Relaxed structures from a DFT study of an adlayer of RuCp on Ru(10-11)

They can include metastable forms and reference structures, such as a clean host or a free molecule. Learned potentials proposed many of the starting structures, and made any amorphous part.

A slab (C35H35Ru103), relaxed in rev-vdW-DF2 with the first 48 atoms held:
173
Lattice="12.7002 0 0 -2.2867 12.4927 0 0 0 27.5" pbc="T T F"
Ru -0.196 1.928 6
Ru 6.154 1.928 6
Ru 1.54 4.01 6
Ru 7.89 4.01 6
Ru 3.275 6.092 6
Ru 9.625 6.092 6
Ru -1.339 8.174 6
Ru 5.011 8.174 6
Ru 0.396 10.256 6
Ru 6.746 10.256 6
Ru 2.132 12.338 6
Ru 8.482 12.338 6
Ru 2.401 1.528 6.343
Ru 8.751 1.528 6.343
Ru 4.136 3.61 6.343
Ru 10.486 3.61 6.343
Ru -0.478 5.692 6.343
Ru 5.872 5.692 6.343
Ru 1.257 7.774 6.343
Ru 7.607 7.774 6.343
Ru 2.993 9.856 6.343
Ru 9.343 9.856 6.343
Ru -1.622 11.938 6.343
Ru 4.728 11.938 6.343
Ru 4.419 1.61 8.058
Ru 10.769 1.61 8.058
Ru -0.196 3.692 8.058
Ru 6.154 3.692 8.058
Ru 1.54 5.774 8.058
Ru 7.89 5.774 8.058
Ru 3.275 7.856 8.058
Ru 9.625 7.856 8.058
Ru -1.339 9.939 8.058
Ru 5.011 9.939 8.058
Ru 0.396 12.021 8.058
Ru 6.746 12.021 8.058
Ru 0.665 1.21 8.401
Ru 7.015 1.21 8.401
Ru 2.401 3.292 8.401
Ru 8.751 3.292 8.401
Ru 4.136 5.374 8.401
Ru 10.486 5.374 8.401
Ru -0.478 7.456 8.401
Ru 5.872 7.456 8.401
Ru 1.257 9.539 8.401
Ru 7.607 9.539 8.401
Ru 2.993 11.621 8.401
Ru 9.343 11.621 8.401
Ru 2.692 1.28 10.098
Ru 9.038 1.299 10.106
Ru 4.412 3.36 10.127
Ru 10.761 3.365 10.098
Ru 6.163 5.448 10.066
Ru -0.208 5.458 10.15
Ru 1.546 7.536 10.088
Ru 7.899 7.544 10.121
Ru 3.267 9.615 10.134
Ru 9.629 9.621 10.105
Ru 5.02 11.712 10.149
Ru -1.35 11.712 10.172
Ru 5.271 0.884 10.507
Ru 11.628 0.888 10.51
Ru 0.671 2.972 10.488
Ru 7 2.958 10.476
Ru 2.388 5.065 10.487
Ru 8.755 5.069 10.463
Ru 4.119 7.146 10.465
Ru 10.485 7.146 10.493
Ru -0.475 9.233 10.499
Ru 5.858 9.239 10.489
Ru 1.262 11.322 10.508
Ru 7.614 11.301 10.511
Ru 9.056 3.048 12.118
Ru 0.937 0.953 12.221
Ru 7.309 0.952 12.165
Ru 2.71 3.037 12.174
Ru 4.439 5.119 12.189
Ru 10.804 5.13 12.177
Ru -0.218 7.2 12.171
Ru 6.165 7.177 12.181
Ru 7.91 9.245 12.169
Ru 1.559 9.321 12.154
Ru 9.661 11.39 12.228
Ru 3.297 11.382 12.256
Ru 0.66 4.698 12.45
Ru 7.017 4.743 12.372
Ru 3.536 0.588 12.525
Ru 9.867 0.572 12.461
Ru 5.309 2.678 12.464
Ru 11.653 2.714 12.454
Ru 8.711 6.737 12.467
Ru 2.399 6.871 12.454
Ru 4.135 8.873 12.521
Ru 10.501 8.928 12.479
Ru -0.487 10.965 12.487
Ru 5.938 10.962 12.529
Ru 4.481 6.878 14.017
Ru 11.675 0.877 14.108
Ru 2.742 4.875 14.06
Ru 10.583 6.927 14.061
Ru 6.109 8.86 14.082
Ru 5.58 0.682 14.158
Ru 1.575 11.057 14.164
H 6.476 11.753 14.223
H -0.006 8.586 14.537
H -0.037 4.232 14.612
H 7.754 2.772 14.671
H 5.161 3.623 14.674
H 8.57 10.175 14.849
C 6.41 10.789 14.844
H 6.885 5.341 15.029
C 5.552 2.698 15.115
C 0.903 4.478 15.122
C 0.489 9.348 15.134
C 6.923 2.283 15.177
H 0.792 6.701 15.222
H -1.137 10.884 15.331
H 1.875 2.482 15.416
H 2.56 8.524 15.448
C 7.606 10.134 15.351
C 1.321 5.797 15.485
H 8.127 7.495 15.464
C 1.901 3.552 15.588
H 8.947 4.919 15.56
C 1.823 9.304 15.636
C -0.126 10.565 15.569
C 9.113 7.154 15.724
H 6.475 7.89 15.704
H 4.398 10.978 15.739
C 6.276 5.74 15.842
C 9.552 5.797 15.761
C 5.681 7.087 15.826
C 4.788 1.787 15.917
H 9.846 2.474 15.922
C 5.418 10.643 15.875
C 7.004 1.144 16.017
C 10.66 1.757 15.99
C 10.54 0.348 16.078
H 3.722 1.827 16.096
C 12.041 2.07 16.074
C 10.922 5.799 16.134
C 10.217 7.989 16.062
H 10.211 9.072 16.137
H 7.33 12.289 16.135
C 0.078 0.857 16.181
H -0.255 3.061 16.15
C 2.914 4.31 16.247
C 2.548 5.691 16.187
C 9.559 12.283 16.188
H 7.903 0.604 16.282
H 1.155 0.759 16.261
H 11.533 4.921 16.302
C 11.33 7.146 16.327
H 9.788 11.232 16.312
C 0.843 11.289 16.32
C 2.036 10.495 16.369
C 5.695 0.84 16.474
H 3.105 6.5 16.642
H 3.812 3.938 16.725
H -0.395 7.482 16.662
C 7.373 9.825 16.723
H 0.698 12.246 16.812
H 2.936 10.716 16.927
C 6.048 10.156 17.041
C 6.035 5.16 17.068
H 5.444 0.072 17.194
C 5.091 7.246 17.163
H 6.356 4.166 17.381
H 8.091 9.367 17.403
H 4.561 8.13 17.504
C 5.31 6.097 17.884
H 5.577 10.002 18.009
H 4.964 5.907 18.901

A slab (C35H35Ru103), relaxed in rev-vdW-DF2 with the first 48 atoms held:
173
Lattice="12.7002 0 0 -2.2867 12.4927 0 0 0 27.5" pbc="T T F"
Ru -0.196 1.928 6
Ru 6.154 1.928 6
Ru 1.54 4.01 6
Ru 7.89 4.01 6
Ru 3.275 6.092 6
Ru 9.625 6.092 6
Ru -1.339 8.174 6
Ru 5.011 8.174 6
Ru 0.396 10.256 6
Ru 6.746 10.256 6
Ru 2.132 12.338 6
Ru 8.482 12.338 6
Ru 2.401 1.528 6.343
Ru 8.751 1.528 6.343
Ru 4.136 3.61 6.343
Ru 10.486 3.61 6.343
Ru -0.478 5.692 6.343
Ru 5.872 5.692 6.343
Ru 1.257 7.774 6.343
Ru 7.607 7.774 6.343
Ru 2.993 9.856 6.343
Ru 9.343 9.856 6.343
Ru -1.622 11.938 6.343
Ru 4.728 11.938 6.343
Ru 4.419 1.61 8.058
Ru 10.769 1.61 8.058
Ru -0.196 3.692 8.058
Ru 6.154 3.692 8.058
Ru 1.54 5.774 8.058
Ru 7.89 5.774 8.058
Ru 3.275 7.856 8.058
Ru 9.625 7.856 8.058
Ru -1.339 9.939 8.058
Ru 5.011 9.939 8.058
Ru 0.396 12.021 8.058
Ru 6.746 12.021 8.058
Ru 0.665 1.21 8.401
Ru 7.015 1.21 8.401
Ru 2.401 3.292 8.401
Ru 8.751 3.292 8.401
Ru 4.136 5.374 8.401
Ru 10.486 5.374 8.401
Ru -0.478 7.456 8.401
Ru 5.872 7.456 8.401
Ru 1.257 9.539 8.401
Ru 7.607 9.539 8.401
Ru 2.993 11.621 8.401
Ru 9.343 11.621 8.401
Ru 2.695 1.28 10.097
Ru 9.046 1.292 10.115
Ru 4.413 3.362 10.13
Ru 10.757 3.368 10.088
Ru -0.206 5.46 10.147
Ru 6.161 5.453 10.078
Ru 1.548 7.533 10.089
Ru 7.899 7.547 10.123
Ru 3.267 9.616 10.133
Ru 9.625 9.62 10.106
Ru 5.017 11.721 10.128
Ru -1.352 11.709 10.17
Ru 5.268 0.887 10.505
Ru 11.632 0.89 10.506
Ru 0.675 2.976 10.484
Ru 6.997 2.96 10.479
Ru 2.392 5.065 10.494
Ru 8.753 5.068 10.465
Ru 4.117 7.145 10.47
Ru 10.483 7.148 10.493
Ru -0.48 9.231 10.495
Ru 5.858 9.233 10.496
Ru 1.259 11.319 10.501
Ru 7.613 11.295 10.503
Ru 9.06 3.039 12.116
Ru 1.556 9.314 12.141
Ru 0.955 0.946 12.211
Ru 7.314 0.939 12.17
Ru 2.712 3.038 12.171
Ru 4.448 5.122 12.207
Ru 10.799 5.125 12.171
Ru -0.215 7.199 12.167
Ru 6.163 7.192 12.187
Ru 7.887 9.267 12.203
Ru 3.298 11.369 12.239
Ru 9.652 11.39 12.226
Ru 11.647 2.712 12.444
Ru 0.658 4.694 12.448
Ru 7.022 4.747 12.378
Ru 9.837 0.523 12.461
Ru 3.545 0.589 12.524
Ru 5.313 2.67 12.474
Ru 8.708 6.746 12.461
Ru 2.411 6.872 12.465
Ru 4.149 8.879 12.526
Ru 10.495 8.931 12.48
Ru -0.492 10.958 12.484
Ru 5.907 10.983 12.503
Ru 4.492 6.88 14.031
Ru 10.608 6.906 14.043
Ru 11.735 0.908 14.058
Ru 2.721 4.871 14.071
Ru 6.114 8.93 14.109
Ru 1.564 11.045 14.129
Ru 5.616 0.644 14.162
H 5.232 3.601 14.637
H -0.039 4.047 14.635
H 0.023 8.545 14.582
H 7.81 2.695 14.694
H 6.911 5.39 15.036
H 7.631 10.528 14.962
C 5.596 2.665 15.084
C 0.891 4.347 15.131
C 6.959 2.227 15.189
H 0.69 6.564 15.24
C 0.541 9.311 15.153
H 2.639 8.516 15.329
H 4.989 11.056 15.349
H 1.934 2.391 15.409
H 8.13 7.527 15.422
H 8.903 4.927 15.503
C 1.252 5.68 15.503
H -1.09 10.819 15.46
C 1.93 3.463 15.582
C 1.907 9.289 15.562
C -0.06 10.52 15.626
H 7.169 12.356 15.618
C 9.522 5.793 15.714
C 9.113 7.16 15.673
C 10.415 0.325 15.793
H 6.358 7.922 15.788
C 7.007 10.105 15.761
C 10.665 1.721 15.916
C 4.799 1.779 15.885
H 9.925 2.516 15.856
C 6.285 5.744 15.856
C 5.617 7.058 15.866
H 9.501 11.053 15.926
H 3.731 1.835 16.038
C 10.238 7.966 16.019
C 5.646 10.521 16.036
C 9.368 12.127 15.965
C 7.001 1.106 16.058
C 10.89 5.759 16.098
H 10.269 9.048 16.079
C -0.03 0.605 16.174
C 12.051 1.888 16.165
C 2.911 4.259 16.248
C 2.482 5.623 16.204
H 1.025 0.411 16.342
H 11.48 4.865 16.257
C 11.326 7.098 16.299
C 2.162 10.497 16.253
C 0.949 11.267 16.297
H 7.878 0.556 16.374
H -0.159 2.823 16.388
C 5.677 0.835 16.487
H 3.827 3.923 16.72
H 3.004 6.454 16.66
H -0.399 7.415 16.651
H 3.12 10.759 16.67
H 0.818 12.229 16.786
C 7.55 9.633 17.01
C 6.062 5.121 17.063
H 5.398 0.086 17.217
C 4.995 7.143 17.197
H 8.55 9.252 17.178
H 6.433 4.138 17.355
C 5.407 10.287 17.399
H 4.433 8.002 17.554
C 5.273 5.994 17.893
H 4.487 10.481 17.95
C 6.583 9.761 17.993
H 4.935 5.763 18.904
H 6.693 9.471 19.036

A slab (C40H40Ru104), relaxed in rev-vdW-DF2 with the first 48 atoms held:
184
Lattice="12.7002 0 0 -2.2867 12.4927 0 0 0 27.5" pbc="T T F"
Ru -0.196 1.928 6
Ru 6.154 1.928 6
Ru 1.54 4.01 6
Ru 7.89 4.01 6
Ru 3.275 6.092 6
Ru 9.625 6.092 6
Ru -1.339 8.174 6
Ru 5.011 8.174 6
Ru 0.396 10.256 6
Ru 6.746 10.256 6
Ru 2.132 12.338 6
Ru 8.482 12.338 6
Ru 2.401 1.528 6.343
Ru 8.751 1.528 6.343
Ru 4.136 3.61 6.343
Ru 10.486 3.61 6.343
Ru -0.478 5.692 6.343
Ru 5.872 5.692 6.343
Ru 1.257 7.774 6.343
Ru 7.607 7.774 6.343
Ru 2.993 9.856 6.343
Ru 9.343 9.856 6.343
Ru -1.622 11.938 6.343
Ru 4.728 11.938 6.343
Ru 4.419 1.61 8.058
Ru 10.769 1.61 8.058
Ru -0.196 3.692 8.058
Ru 6.154 3.692 8.058
Ru 1.54 5.774 8.058
Ru 7.89 5.774 8.058
Ru 3.275 7.856 8.058
Ru 9.625 7.856 8.058
Ru -1.339 9.939 8.058
Ru 5.011 9.939 8.058
Ru 0.396 12.021 8.058
Ru 6.746 12.021 8.058
Ru 0.665 1.21 8.401
Ru 7.015 1.21 8.401
Ru 2.401 3.292 8.401
Ru 8.751 3.292 8.401
Ru 4.136 5.374 8.401
Ru 10.486 5.374 8.401
Ru -0.478 7.456 8.401
Ru 5.872 7.456 8.401
Ru 1.257 9.539 8.401
Ru 7.607 9.539 8.401
Ru 2.993 11.621 8.401
Ru 9.343 11.621 8.401
Ru 2.678 1.302 10.146
Ru 9.042 1.299 10.111
Ru 4.423 3.379 10.107
Ru 10.759 3.366 10.103
Ru 6.159 5.475 10.142
Ru 1.547 7.534 10.106
Ru 7.889 7.539 10.104
Ru 3.259 9.6 10.138
Ru 9.604 9.623 10.131
Ru -1.351 11.709 10.086
Ru -0.208 5.468 10.15
Ru 5.02 11.713 10.15
Ru 5.256 0.887 10.487
Ru 11.641 0.907 10.501
Ru 0.64 2.985 10.492
Ru 7.003 2.976 10.483
Ru 2.385 5.058 10.478
Ru 8.751 5.068 10.467
Ru 4.13 7.12 10.451
Ru 10.475 7.153 10.511
Ru -0.492 9.22 10.493
Ru 5.871 9.245 10.49
Ru 1.229 11.31 10.489
Ru 7.614 11.325 10.498
Ru 7.324 0.949 12.13
Ru 2.708 3.036 12.135
Ru 9.055 3.065 12.095
Ru 4.447 5.154 12.149
Ru 10.796 5.129 12.166
Ru -0.19 7.195 12.205
Ru 6.16 7.226 12.166
Ru 1.534 9.284 12.185
Ru 7.899 9.315 12.165
Ru 3.268 11.347 12.156
Ru 9.645 11.413 12.206
Ru 0.956 1.009 12.261
Ru 5.292 2.638 12.426
Ru 7.011 4.753 12.45
Ru 2.381 6.831 12.426
Ru -0.496 10.96 12.428
Ru 3.586 0.591 12.502
Ru 9.898 0.584 12.525
Ru 11.618 2.686 12.517
Ru 0.715 4.776 12.468
Ru 8.728 6.781 12.468
Ru 4.145 8.856 12.519
Ru 10.491 8.892 12.479
Ru 5.842 10.949 12.558
Ru 11.813 0.816 14.12
Ru 10.668 6.866 14.069
Ru 7.979 11.101 14.139
Ru 5.808 0.329 14.225
Ru 1.048 2.86 14.15
H -1.458 10.261 14.228
Ru 1.507 11.109 14.215
H 7.893 2.442 14.261
Ru 5.39 5.885 14.313
H 3.736 4.008 14.405
Ru 3.904 10.213 14.428
H 7.318 8.427 14.762
C -0.561 10.54 14.817
C 7.245 1.862 14.917
H 5.384 3.084 14.972
C 2.941 3.618 15.038
H 1.376 0.218 15.092
H 3.341 1.431 15.131
H 11.771 4.376 15.077
H 8.014 6.637 15.116
H 0.482 8.596 15.149
H 9.879 9.102 15.119
H 2.274 7.373 15.203
H 8.488 0.094 15.325
C 5.924 2.214 15.318
H 9.513 2.833 15.349
C 7.67 9.292 15.308
H 7.392 4.067 15.385
H 4.56 8.485 15.368
C 0.385 9.638 15.405
C -0.349 11.829 15.388
C 7.571 0.628 15.528
C 2.741 2.272 15.457
C 11.392 5.297 15.503
H 1.866 5.493 15.49
C 9.034 9.682 15.468
C 1.924 4.424 15.614
C 7.116 6.268 15.594
H 0.491 6.627 15.583
H 11.997 2.372 15.681
C 6.76 4.888 15.691
H 9.239 4.831 15.803
C -0.561 6.482 15.764
C 10.041 5.551 15.857
C 6.858 10.293 15.925
H 5.771 10.303 15.981
C 11.247 1.699 16.143
C 2.642 7.849 16.114
C 3.733 8.795 16.065
C 9.06 10.937 16.134
C 9.94 2.32 16.205
C 6.108 7.018 16.246
C 5.476 1.251 16.265
C 1.607 2.26 16.315
C 9.956 6.883 16.345
C 11.247 7.459 16.285
C 6.471 0.236 16.36
C 1.1 3.589 16.41
C 5.52 4.813 16.409
H 6.122 8.074 16.448
C 1.133 10.375 16.37
C 7.71 11.315 16.416
H 9.948 11.48 16.437
C 0.674 11.715 16.359
H -1.194 8.456 16.623
H 4.972 3.927 16.705
C 5.113 6.121 16.712
H 9.073 7.375 16.738
H 4.56 1.318 16.834
H 1.196 1.405 16.833
H 7.41 12.215 16.943
H 3.313 0.003 17.019
H 0.239 3.892 17
H 1.898 10.004 17.037
H 4.129 11.848 16.997
H 4.201 6.394 17.23
C 2.224 7.699 17.42
C 11.517 1.254 17.512
C 9.438 2.227 17.484
C 4.007 9.151 17.452
H 8.482 2.613 17.838
H 1.4 7.083 17.779
H 4.815 9.786 17.814
H 12.406 0.74 17.873
C 10.427 1.563 18.298
C 3.078 8.51 18.252
H 3.002 8.599 19.335
H 10.328 1.346 19.361

A slab (C40H40Ru104), relaxed in rev-vdW-DF2 with the first 48 atoms held:
184
Lattice="12.7002 0 0 -2.2867 12.4927 0 0 0 27.5" pbc="T T F"
Ru -0.196 1.928 6
Ru 6.154 1.928 6
Ru 1.54 4.01 6
Ru 7.89 4.01 6
Ru 3.275 6.092 6
Ru 9.625 6.092 6
Ru -1.339 8.174 6
Ru 5.011 8.174 6
Ru 0.396 10.256 6
Ru 6.746 10.256 6
Ru 2.132 12.338 6
Ru 8.482 12.338 6
Ru 2.401 1.528 6.343
Ru 8.751 1.528 6.343
Ru 4.136 3.61 6.343
Ru 10.486 3.61 6.343
Ru -0.478 5.692 6.343
Ru 5.872 5.692 6.343
Ru 1.257 7.774 6.343
Ru 7.607 7.774 6.343
Ru 2.993 9.856 6.343
Ru 9.343 9.856 6.343
Ru -1.622 11.938 6.343
Ru 4.728 11.938 6.343
Ru 4.419 1.61 8.058
Ru 10.769 1.61 8.058
Ru -0.196 3.692 8.058
Ru 6.154 3.692 8.058
Ru 1.54 5.774 8.058
Ru 7.89 5.774 8.058
Ru 3.275 7.856 8.058
Ru 9.625 7.856 8.058
Ru -1.339 9.939 8.058
Ru 5.011 9.939 8.058
Ru 0.396 12.021 8.058
Ru 6.746 12.021 8.058
Ru 0.665 1.21 8.401
Ru 7.015 1.21 8.401
Ru 2.401 3.292 8.401
Ru 8.751 3.292 8.401
Ru 4.136 5.374 8.401
Ru 10.486 5.374 8.401
Ru -0.478 7.456 8.401
Ru 5.872 7.456 8.401
Ru 1.257 9.539 8.401
Ru 7.607 9.539 8.401
Ru 2.993 11.621 8.401
Ru 9.343 11.621 8.401
Ru 2.683 1.299 10.139
Ru 9.045 1.302 10.113
Ru 4.427 3.366 10.076
Ru 10.753 3.366 10.11
Ru 6.151 5.467 10.124
Ru 1.547 7.542 10.105
Ru 7.896 7.534 10.088
Ru 9.603 9.622 10.125
Ru -1.347 11.705 10.095
Ru 5.013 11.717 10.14
Ru -0.206 5.469 10.151
Ru 3.263 9.616 10.156
Ru 5.264 0.875 10.499
Ru 11.642 0.901 10.502
Ru 0.639 2.983 10.49
Ru 7.001 2.975 10.482
Ru 2.389 5.056 10.469
Ru 8.741 5.065 10.467
Ru 4.122 7.138 10.465
Ru 10.48 7.159 10.497
Ru -0.488 9.226 10.496
Ru 5.867 9.245 10.49
Ru 1.234 11.319 10.503
Ru 7.612 11.323 10.5
Ru 7.322 0.959 12.147
Ru 2.717 3.037 12.115
Ru 9.05 3.057 12.106
Ru 4.392 5.078 12.146
Ru 10.799 5.125 12.147
Ru -0.179 7.182 12.194
Ru 6.171 7.28 12.18
Ru 1.555 9.292 12.184
Ru 7.893 9.296 12.169
Ru 3.287 11.386 12.22
Ru 9.65 11.41 12.22
Ru 0.949 0.977 12.256
Ru 5.316 2.646 12.447
Ru 6.99 4.769 12.422
Ru -0.482 10.955 12.447
Ru 3.573 0.598 12.516
Ru 9.898 0.589 12.517
Ru 11.626 2.675 12.52
Ru 0.719 4.771 12.462
Ru 2.408 6.822 12.452
Ru 8.705 6.764 12.453
Ru 10.486 8.893 12.476
Ru 5.842 10.963 12.531
Ru 4.164 8.9 12.582
Ru 4.653 6.612 13.969
Ru 10.635 6.918 14.031
Ru 11.81 0.803 14.123
Ru 1.056 2.811 14.128
Ru 7.925 11.069 14.118
H -1.343 10.122 14.236
Ru 1.575 11.147 14.247
Ru 5.722 0.586 14.251
H 3.803 3.859 14.402
Ru 4.056 10.424 14.488
H 7.347 3.097 14.675
C -0.466 10.449 14.832
H 8.549 0.68 14.909
C 2.956 3.555 15.011
H 11.577 4.318 15.035
H 5.562 4.614 14.962
H 2.496 7.486 14.953
H 7.37 8.35 15.08
H 0.642 8.532 15.143
H 1.369 0.109 15.175
C 6.954 2.238 15.215
H 7.496 6.351 15.232
H 9.91 9.224 15.226
C 7.601 0.973 15.346
H 3.345 1.392 15.309
H 9.482 2.897 15.256
H 1.876 5.475 15.262
C 11.218 5.253 15.448
H 5.005 8.491 15.377
C 0.521 9.573 15.401
C -0.322 11.731 15.438
C 2.723 2.251 15.526
C 1.919 4.415 15.475
C 7.696 9.311 15.462
C 9.041 9.785 15.54
H 11.97 2.406 15.642
H 9.01 4.92 15.602
C 5.471 5.486 15.628
C 9.861 5.578 15.716
H 0.387 6.476 15.652
C -0.685 6.394 15.758
C 2.964 7.791 15.896
C 5.759 2.212 15.989
C 6.705 6.188 15.959
C 4.085 8.727 15.968
C 6.859 10.334 15.987
C 11.197 1.764 16.109
C 9.903 2.418 16.137
H 5.79 10.262 16.111
C 9.023 11.099 16.087
C 6.774 0.157 16.184
H 5.083 3.038 16.157
C 9.82 6.917 16.191
C 11.149 7.424 16.221
C 1.557 2.311 16.33
C 1.058 3.649 16.308
C 7.657 11.448 16.348
H 9.896 11.687 16.349
C 1.253 10.327 16.366
C 0.716 11.644 16.394
H 8.94 7.456 16.507
C 5.654 0.941 16.588
H -1.25 8.404 16.578
H 4.718 11.677 16.614
H 7.309 12.379 16.783
H 1.119 1.494 16.889
H 0.19 4.004 16.855
C 4.734 5.379 16.888
H 3.766 4.907 17.022
H 2.054 9.966 17.003
H 1.009 12.442 17.061
C 2.466 7.586 17.171
H 4.909 0.643 17.313
C 6.676 6.521 17.296
C 9.391 2.384 17.415
H 1.594 6.991 17.443
C 4.258 8.99 17.392
C 11.44 1.357 17.496
H 8.441 2.807 17.743
H 5.075 9.546 17.848
H 12.308 0.827 17.885
C 5.459 6.01 17.868
H 7.434 7.069 17.856
C 3.263 8.332 18.092
C 10.352 1.721 18.259
H 5.16 6.126 18.908
H 3.121 8.36 19.172
H 10.238 1.544 19.328

A slab (C40H40Ru104), relaxed in rev-vdW-DF2 with the first 48 atoms held:
184
Lattice="12.7002 0 0 -2.2867 12.4927 0 0 0 27.5" pbc="T T F"
Ru -0.196 1.928 6
Ru 6.154 1.928 6
Ru 1.54 4.01 6
Ru 7.89 4.01 6
Ru 3.275 6.092 6
Ru 9.625 6.092 6
Ru -1.339 8.174 6
Ru 5.011 8.174 6
Ru 0.396 10.256 6
Ru 6.746 10.256 6
Ru 2.132 12.338 6
Ru 8.482 12.338 6
Ru 2.401 1.528 6.343
Ru 8.751 1.528 6.343
Ru 4.136 3.61 6.343
Ru 10.486 3.61 6.343
Ru -0.478 5.692 6.343
Ru 5.872 5.692 6.343
Ru 1.257 7.774 6.343
Ru 7.607 7.774 6.343
Ru 2.993 9.856 6.343
Ru 9.343 9.856 6.343
Ru -1.622 11.938 6.343
Ru 4.728 11.938 6.343
Ru 4.419 1.61 8.058
Ru 10.769 1.61 8.058
Ru -0.196 3.692 8.058
Ru 6.154 3.692 8.058
Ru 1.54 5.774 8.058
Ru 7.89 5.774 8.058
Ru 3.275 7.856 8.058
Ru 9.625 7.856 8.058
Ru -1.339 9.939 8.058
Ru 5.011 9.939 8.058
Ru 0.396 12.021 8.058
Ru 6.746 12.021 8.058
Ru 0.665 1.21 8.401
Ru 7.015 1.21 8.401
Ru 2.401 3.292 8.401
Ru 8.751 3.292 8.401
Ru 4.136 5.374 8.401
Ru 10.486 5.374 8.401
Ru -0.478 7.456 8.401
Ru 5.872 7.456 8.401
Ru 1.257 9.539 8.401
Ru 7.607 9.539 8.401
Ru 2.993 11.621 8.401
Ru 9.343 11.621 8.401
Ru 2.684 1.3 10.143
Ru 9.04 1.298 10.109
Ru 4.422 3.379 10.104
Ru 10.759 3.364 10.099
Ru 6.154 5.476 10.144
Ru 1.548 7.531 10.108
Ru 7.887 7.541 10.102
Ru 3.263 9.599 10.143
Ru 9.61 9.616 10.126
Ru -1.344 11.706 10.087
Ru -0.206 5.467 10.155
Ru 5.019 11.712 10.15
Ru 5.254 0.892 10.487
Ru 11.635 0.9 10.483
Ru 0.646 2.985 10.493
Ru 7 2.98 10.481
Ru 2.382 5.054 10.486
Ru 8.747 5.069 10.466
Ru 4.125 7.113 10.457
Ru 10.478 7.147 10.509
Ru -0.485 9.215 10.498
Ru 5.871 9.243 10.494
Ru 1.232 11.308 10.492
Ru 7.609 11.321 10.493
Ru 7.327 0.966 12.115
Ru 9.041 3.061 12.088
Ru 0.956 1.001 12.248
Ru 2.698 3.039 12.183
Ru 4.433 5.141 12.175
Ru 10.788 5.13 12.159
Ru -0.189 7.185 12.201
Ru 6.167 7.23 12.167
Ru 1.54 9.286 12.194
Ru 7.901 9.321 12.162
Ru 3.271 11.345 12.155
Ru 9.648 11.391 12.173
Ru 5.276 2.646 12.438
Ru 7.009 4.755 12.45
Ru 2.375 6.831 12.434
Ru -0.489 10.965 12.442
Ru 3.596 0.607 12.505
Ru 9.912 0.575 12.518
Ru 11.601 2.68 12.473
Ru 0.718 4.753 12.49
Ru 8.727 6.79 12.465
Ru 4.15 8.847 12.522
Ru 10.5 8.901 12.476
Ru 5.848 10.963 12.576
Ru 11.877 0.797 14.069
Ru 0.948 2.809 14.099
Ru 10.661 6.875 14.06
Ru 8.011 11.115 14.147
Ru 5.918 0.309 14.222
Ru 1.551 11.149 14.214
H 8.122 2.36 14.343
Ru 5.352 5.871 14.301
H -1.488 10.699 14.257
Ru 3.902 10.174 14.432
H 5.534 3.113 14.787
H 2.599 4.857 14.801
H 7.387 8.417 14.765
C -0.537 10.826 14.827
C 7.383 1.837 14.951
H 3.394 2.321 15.044
H -0.794 4.444 15.043
H 9.961 9.125 15.043
H 8.013 6.637 15.131
H 0.25 8.741 15.052
H 1.728 0.541 15.238
C 6.037 2.242 15.204
H 10.104 2.954 15.207
H 7.405 4.084 15.316
C 7.749 9.282 15.304
H 2.297 7.278 15.397
H 4.554 8.476 15.41
C 9.114 9.686 15.427
C 0.28 9.772 15.371
C -0.131 12.058 15.445
H 8.509 0.048 15.534
C 2.189 4.152 15.53
C 11.48 5.342 15.469
H 0.529 6.723 15.473
C 7.599 0.619 15.637
C 6.756 4.882 15.646
C 7.108 6.262 15.592
C 2.704 2.819 15.724
C -0.514 6.555 15.701
H 0.015 2.836 15.83
H 9.339 4.797 15.818
C 12.004 1.942 15.908
C 10.124 5.539 15.853
C 6.945 10.273 15.944
C 10.599 2.397 15.997
H 5.861 10.279 16.008
C 5.471 1.337 16.146
C 3.739 8.816 16.107
C 9.152 10.925 16.12
C 2.66 7.858 16.245
C 5.494 4.781 16.327
C 10.002 6.867 16.344
C 6.095 6.995 16.253
C 11.271 7.492 16.256
C 6.419 0.302 16.39
C 1.126 10.357 16.35
C 7.808 11.292 16.433
H 10.039 11.472 16.419
C 0.876 11.745 16.39
H 6.11 8.049 16.473
H 4.506 1.471 16.605
H 4.919 3.894 16.565
H -1.207 8.497 16.596
C 5.091 6.084 16.673
C 1.602 4.541 16.783
H 9.111 7.328 16.758
H 1.114 5.481 16.993
H 1.829 9.866 17.001
H 3.992 11.94 17.049
H 7.526 12.185 16.979
C 2.427 2.451 17.067
H 1.378 12.414 17.072
C 12.253 1.291 17.209
C 10.092 2.059 17.227
H 4.166 6.336 17.18
H 0.496 0.844 17.506
H 2.635 1.499 17.546
C 4.04 9.27 17.461
H 9.083 2.268 17.584
C 2.279 7.801 17.569
C 1.767 3.515 17.709
H 4.844 9.94 17.761
C 11.123 1.383 17.979
H 1.469 7.215 17.999
C 3.137 8.679 18.323
H 1.391 3.508 18.73
H 11.009 0.989 18.989
H 3.079 8.844 19.399
